Relaxed structures from a DFT study of Me2S adsorbed on α-cristobalite SiO2(101) with 4.9 single silanols per nm²

They can include metastable forms and reference structures, such as a clean host or a free molecule. Learned potentials proposed many of the starting structures, and made any amorphous part.

A slab (C2H22O64SSi32), relaxed in r2SCAN+rVV10 with the first 40 atoms held:
121
Lattice="12.8567 0 0 -2.0524 12.6918 0 0 0 29" pbc="T T F"
H 7.08 2.814 5
H 3.353 5.987 5
H -0.375 9.16 5
H 8.755 12.333 5
H 1.73 0.184 5.474
H 10.859 3.357 5.474
H 7.132 6.53 5.474
H 3.405 9.703 5.474
O 5.86 1.102 6.332
O 2.133 4.275 6.332
O 11.262 7.448 6.332
O 7.535 10.621 6.332
Si 6.589 2.542 6.355
Si 2.862 5.715 6.355
Si -0.866 8.888 6.355
Si 8.264 12.061 6.355
Si 2.254 0.294 6.843
O 9.267 0.518 6.773
Si 11.383 3.467 6.843
O 5.539 3.691 6.773
Si 7.656 6.64 6.843
O 1.812 6.864 6.773
Si 3.929 9.813 6.843
O 10.941 10.037 6.773
O 0 2.816 6.898
O 9.129 5.989 6.898
O 5.402 9.162 6.898
O 1.675 12.335 6.898
Si 5.232 0.017 7.345
O 2.383 1.84 7.29
Si 1.505 3.19 7.345
O 11.512 5.013 7.29
Si 10.634 6.363 7.345
O 7.785 8.186 7.29
Si 6.907 9.536 7.345
O 4.058 11.358 7.29
O 7.806 2.577 7.414
O 4.078 5.75 7.414
O 0.351 8.923 7.414
O 9.48 12.096 7.414
Si 1.647 8.065 7.849
Si 9.105 1.718 7.855
O 10.408 2.673 7.864
Si 5.376 4.893 7.851
O 6.682 5.844 7.865
O 2.954 9.014 7.866
Si 10.782 11.24 7.852
O -0.773 12.195 7.862
O 5.266 0.657 8.824
O 1.545 3.833 8.822
O 10.644 6.989 8.833
O 6.941 10.148 8.836
O 1.408 7.493 9.34
O 8.91 1.151 9.356
O 5.162 4.334 9.353
O 10.607 10.678 9.356
O 0.076 2.151 10.2
O 1.81 11.629 10.221
Si 4.614 0.372 10.266
Si 0.867 3.564 10.253
O 9.206 5.331 10.276
Si 9.995 6.748 10.289
O 5.505 8.48 10.28
Si 6.298 9.894 10.292
O 3.565 1.551 10.615
O -0.153 4.763 10.597
O 8.99 7.959 10.642
O 5.276 11.105 10.612
Si 9.389 1.346 10.893
Si 5.64 4.509 10.888
Si 1.922 7.662 10.863
Si 11.094 10.891 10.887
O 3.39 7.012 11.013
O 10.869 0.746 11.116
O 7.115 3.896 11.094
O -0.289 10.279 11.123
O 9.492 2.909 11.29
O 5.737 6.057 11.344
O 2.064 9.216 11.282
O -1.647 12.457 11.273
O 5.773 0.403 11.393
Si 12.412 1.132 11.355
O 2.022 3.555 11.388
Si 8.65 4.283 11.386
O 11.169 6.743 11.401
Si 4.906 7.45 11.378
O 7.454 9.914 11.418
Si 1.264 10.615 11.37
Si 3.338 2.685 11.747
O 8.355 0.542 11.842
O 4.606 3.686 11.828
Si -0.373 5.875 11.756
O 0.898 6.874 11.838
Si 8.803 9.092 11.795
O 10.046 10.123 11.836
Si 5.039 12.226 11.756
O -0.235 1.862 12.802
O 5.042 8.199 12.807
O 1.499 11.32 12.823
O 8.766 4.949 12.867
H 0.653 1.787 13.176
O 3.004 1.981 13.179
H -0.461 4.191 13.223
O -0.657 5.135 13.177
H 9.655 5.073 13.222
H 3.113 5.458 13.23
H 2.404 11.274 13.162
O 4.69 11.498 13.169
H 3.328 1.083 13.311
H 8.203 7.612 13.344
O 8.705 8.428 13.265
H 5.067 10.621 13.309
H 4.724 7.722 13.617
H 5.85 5.291 13.847
C 2.899 5.484 14.298
H 1.954 6.003 14.455
H 2.823 4.468 14.687
C 5.6 5.333 14.905
S 4.17 6.396 15.201
H 5.407 4.328 15.281
H 6.439 5.762 15.45

A slab (C2H22O64SSi32), relaxed in r2SCAN+rVV10 with the first 40 atoms held:
121
Lattice="12.8567 0 0 -2.0524 12.6918 0 0 0 29" pbc="T T F"
H 7.08 2.814 5
H 3.353 5.987 5
H -0.375 9.16 5
H 8.755 12.333 5
H 1.73 0.184 5.474
H 10.859 3.357 5.474
H 7.132 6.53 5.474
H 3.405 9.703 5.474
O 5.86 1.102 6.332
O 2.133 4.275 6.332
O 11.262 7.448 6.332
O 7.535 10.621 6.332
Si 6.589 2.542 6.355
Si 2.862 5.715 6.355
Si -0.866 8.888 6.355
Si 8.264 12.061 6.355
Si 2.254 0.294 6.843
O 9.267 0.518 6.773
Si 11.383 3.467 6.843
O 5.539 3.691 6.773
Si 7.656 6.64 6.843
O 1.812 6.864 6.773
Si 3.929 9.813 6.843
O 10.941 10.037 6.773
O 0 2.816 6.898
O 9.129 5.989 6.898
O 5.402 9.162 6.898
O 1.675 12.335 6.898
Si 5.232 0.017 7.345
O 2.383 1.84 7.29
Si 1.505 3.19 7.345
O 11.512 5.013 7.29
Si 10.634 6.363 7.345
O 7.785 8.186 7.29
Si 6.907 9.536 7.345
O 4.058 11.358 7.29
O 7.806 2.577 7.414
O 4.078 5.75 7.414
O 0.351 8.923 7.414
O 9.48 12.096 7.414
Si 1.648 8.065 7.845
Si 9.105 1.718 7.855
O 10.408 2.673 7.864
Si 5.375 4.892 7.854
O 6.681 5.845 7.865
O 2.954 9.017 7.866
Si 10.782 11.24 7.852
O -0.773 12.196 7.862
O 5.262 0.657 8.825
O 1.542 3.838 8.819
O 10.638 6.988 8.835
O 6.939 10.153 8.834
O 1.419 7.484 9.334
O 8.914 1.143 9.353
O 5.16 4.333 9.354
O 10.616 10.676 9.356
O 0.074 2.159 10.199
O 1.802 11.643 10.233
Si 4.609 0.384 10.268
Si 0.862 3.572 10.25
O 9.2 5.344 10.294
Si 9.991 6.758 10.296
O 5.503 8.485 10.276
Si 6.291 9.901 10.286
O 3.565 1.567 10.617
O -0.159 4.772 10.592
O 8.996 7.978 10.649
O 5.267 11.112 10.603
Si 9.392 1.348 10.889
Si 5.646 4.509 10.889
Si 1.93 7.663 10.855
Si -1.758 10.896 10.888
O 3.396 7.018 11.035
O 10.872 0.746 11.118
O 7.115 3.882 11.082
O -0.287 10.281 11.141
O 9.497 2.912 11.272
O 5.75 6.06 11.329
O 2.069 9.218 11.267
O -1.641 12.464 11.265
O 5.769 0.411 11.395
Si 12.414 1.137 11.354
O 2.019 3.573 11.383
Si 8.646 4.281 11.392
O 11.171 6.752 11.404
Si 4.92 7.449 11.378
O 7.445 9.926 11.414
Si 1.267 10.617 11.376
Si 3.334 2.705 11.745
Si 5.037 12.234 11.748
O 8.356 0.543 11.838
O 4.606 3.698 11.833
Si -0.373 5.882 11.754
O 0.9 6.883 11.831
Si 8.797 9.113 11.799
O 10.048 10.132 11.839
O -0.23 1.864 12.802
O 5.081 8.198 12.807
O 1.52 11.291 12.84
O 8.741 4.915 12.881
H 2.441 11.288 13.138
H 0.665 1.808 13.164
O 2.982 2.008 13.176
H -0.486 4.192 13.21
O -0.63 5.146 13.18
H 9.612 5.139 13.227
O 4.684 11.499 13.16
H 3.349 1.133 13.345
H 2.76 5.635 13.29
O 8.689 8.473 13.277
H 5.078 10.629 13.301
H 7.956 7.876 13.447
H 4.671 7.77 13.603
H 1.94 8.215 13.904
C 2.966 5.432 14.34
H 3.764 4.694 14.417
H 2.069 5.045 14.824
C 2.1 7.99 14.958
S 3.533 6.918 15.193
H 1.209 7.518 15.371
H 2.298 8.915 15.498

A slab (C2H22O64SSi32), relaxed in r2SCAN+rVV10 with the first 40 atoms held:
121
Lattice="12.8567 0 0 -2.0524 12.6918 0 0 0 29" pbc="T T F"
H 7.08 2.814 5
H 3.353 5.987 5
H -0.375 9.16 5
H 8.755 12.333 5
H 1.73 0.184 5.474
H 10.859 3.357 5.474
H 7.132 6.53 5.474
H 3.405 9.703 5.474
O 5.86 1.102 6.332
O 2.133 4.275 6.332
O 11.262 7.448 6.332
O 7.535 10.621 6.332
Si 6.589 2.542 6.355
Si 2.862 5.715 6.355
Si -0.866 8.888 6.355
Si 8.264 12.061 6.355
Si 2.254 0.294 6.843
O 9.267 0.518 6.773
Si 11.383 3.467 6.843
O 5.539 3.691 6.773
Si 7.656 6.64 6.843
O 1.812 6.864 6.773
Si 3.929 9.813 6.843
O 10.941 10.037 6.773
O 0 2.816 6.898
O 9.129 5.989 6.898
O 5.402 9.162 6.898
O 1.675 12.335 6.898
Si 5.232 0.017 7.345
O 2.383 1.84 7.29
Si 1.505 3.19 7.345
O 11.512 5.013 7.29
Si 10.634 6.363 7.345
O 7.785 8.186 7.29
Si 6.907 9.536 7.345
O 4.058 11.358 7.29
O 7.806 2.577 7.414
O 4.078 5.75 7.414
O 0.351 8.923 7.414
O 9.48 12.096 7.414
Si 9.107 1.721 7.848
O 10.408 2.677 7.864
Si 5.378 4.891 7.853
O 6.679 5.848 7.863
Si 1.649 8.064 7.852
O 2.953 9.018 7.864
Si 10.781 11.238 7.852
O -0.775 12.195 7.864
O 5.254 0.661 8.821
O 1.527 3.834 8.823
O 10.659 7.012 8.819
O 6.895 10.166 8.834
O 8.931 1.147 9.347
O 5.197 4.3 9.346
O 1.439 7.486 9.345
O 10.597 10.664 9.352
O 0.076 2.179 10.25
O 9.176 5.372 10.229
O 1.752 11.688 10.245
Si 4.587 0.415 10.264
Si 0.86 3.598 10.266
Si 9.978 6.779 10.256
O 5.465 8.548 10.331
Si 6.25 9.962 10.301
O 3.562 1.624 10.59
O -0.16 4.803 10.599
O 8.971 7.994 10.587
O 5.257 11.187 10.649
Si 9.409 1.39 10.873
Si 5.666 4.524 10.882
Si 1.931 7.687 10.876
Si 11.081 10.876 10.885
O 7.14 3.918 11.145
O 3.393 7.048 11.088
O -0.305 10.268 11.133
O 10.871 0.766 11.15
O 9.539 2.958 11.23
O 5.782 6.092 11.231
O 2.066 9.253 11.247
O -1.665 12.444 11.257
O 5.741 0.447 11.391
Si 12.423 1.133 11.382
O 2.019 3.615 11.394
Si 8.682 4.321 11.366
O 11.134 6.786 11.388
Si 4.923 7.452 11.404
O 7.444 9.99 11.396
Si 1.246 10.635 11.376
Si 3.341 2.745 11.739
Si -0.398 5.928 11.743
Si 8.753 9.108 11.744
O 8.351 0.642 11.838
O 4.615 3.736 11.83
O 0.872 6.921 11.834
O 10.031 10.098 11.838
Si 5.031 12.321 11.792
O 8.919 4.994 12.834
O 1.475 11.305 12.843
O -0.204 1.795 12.856
O 5.029 8.024 12.912
H 9.834 4.98 13.149
H 0.712 1.779 13.171
O 2.985 2.02 13.155
O -0.763 5.208 13.159
H 5.9 8.259 13.25
O 8.436 8.386 13.168
H 2.354 11.196 13.229
O 4.754 11.675 13.241
H 3.393 1.165 13.329
H 8.72 7.472 13.28
H 8.282 12.004 13.301
H -0.341 4.364 13.352
H 5.44 11.77 13.946
H 9.022 1.584 14.067
C 8.441 11.745 14.348
H 8.548 10.666 14.445
H 9.346 12.229 14.716
C 9.133 1.328 15.119
S 7.024 12.231 15.352
H 10.073 1.723 15.505
H 8.306 1.755 15.683

A slab (C2H22O64SSi32), relaxed in r2SCAN+rVV10 with the first 40 atoms held:
121
Lattice="12.8567 0 0 -2.0524 12.6918 0 0 0 29" pbc="T T F"
H 7.08 2.814 5
H 3.353 5.987 5
H -0.375 9.16 5
H 8.755 12.333 5
H 1.73 0.184 5.474
H 10.859 3.357 5.474
H 7.132 6.53 5.474
H 3.405 9.703 5.474
O 5.86 1.102 6.332
O 2.133 4.275 6.332
O 11.262 7.448 6.332
O 7.535 10.621 6.332
Si 6.589 2.542 6.355
Si 2.862 5.715 6.355
Si -0.866 8.888 6.355
Si 8.264 12.061 6.355
Si 2.254 0.294 6.843
O 9.267 0.518 6.773
Si 11.383 3.467 6.843
O 5.539 3.691 6.773
Si 7.656 6.64 6.843
O 1.812 6.864 6.773
Si 3.929 9.813 6.843
O 10.941 10.037 6.773
O 0 2.816 6.898
O 9.129 5.989 6.898
O 5.402 9.162 6.898
O 1.675 12.335 6.898
Si 5.232 0.017 7.345
O 2.383 1.84 7.29
Si 1.505 3.19 7.345
O 11.512 5.013 7.29
Si 10.634 6.363 7.345
O 7.785 8.186 7.29
Si 6.907 9.536 7.345
O 4.058 11.358 7.29
O 7.806 2.577 7.414
O 4.078 5.75 7.414
O 0.351 8.923 7.414
O 9.48 12.096 7.414
Si 1.653 8.067 7.847
Si 9.104 1.718 7.852
O 10.408 2.672 7.865
Si 5.379 4.892 7.852
O 6.679 5.849 7.864
O 2.953 9.023 7.863
Si 10.78 11.236 7.853
O -0.775 12.194 7.863
O 5.259 0.666 8.819
O 1.492 3.82 8.834
O 10.657 7.005 8.822
O 6.93 10.18 8.823
O 8.893 1.139 9.345
O 1.477 7.492 9.346
O 10.599 10.646 9.346
O 5.194 4.318 9.352
O 9.21 5.34 10.246
O 5.483 8.523 10.25
O 1.723 11.719 10.229
Si 4.578 0.433 10.256
O 0.066 2.2 10.332
Si 0.849 3.616 10.302
Si 9.992 6.758 10.266
Si 6.264 9.942 10.266
O 3.571 1.648 10.588
O 8.967 7.966 10.593
O 5.243 11.146 10.6
O -0.145 4.839 10.653
Si 9.387 1.339 10.876
Si 5.68 4.528 10.884
Si 1.957 7.736 10.87
Si 11.07 10.869 10.882
O 10.849 0.7 11.085
O 7.151 3.919 11.129
O 3.419 7.111 11.148
O -0.312 10.262 11.142
O 9.522 2.904 11.249
O 2.088 9.305 11.226
O -1.671 12.437 11.233
O 5.792 6.096 11.258
O 5.734 0.438 11.388
Si 12.379 1.105 11.404
O 2.045 3.645 11.395
Si 8.7 4.286 11.375
O 11.146 6.788 11.394
Si 4.971 7.477 11.382
O 7.425 9.96 11.394
Si 1.23 10.666 11.364
Si 3.353 2.762 11.745
Si 8.745 9.09 11.74
Si 5.005 12.272 11.743
O 8.329 0.572 11.834
O 4.631 3.751 11.839
Si -0.366 5.975 11.794
O 0.899 6.991 11.835
O 10.02 10.08 11.83
O 8.925 4.955 12.844
O 1.466 11.336 12.833
O 12.481 1.676 12.912
O 5.199 8.139 12.856
H 2.382 11.323 13.148
O 3.034 2.04 13.168
H 9.799 4.838 13.237
O -0.628 5.33 13.247
H 6.114 8.123 13.172
O 8.388 8.366 13.157
O 4.64 11.553 13.16
H 3.318 1.127 13.282
H 0.493 1.917 13.251
H 2.884 5.65 13.287
H 8.799 7.513 13.334
H 5.065 10.711 13.355
H 0.049 5.47 13.953
H 1.67 7.986 14.017
C 3.039 5.399 14.336
H 3.097 4.317 14.447
H 3.967 5.846 14.692
C 1.784 7.744 15.073
S 1.652 5.965 15.341
H 2.746 8.104 15.439
H 0.984 8.219 15.639
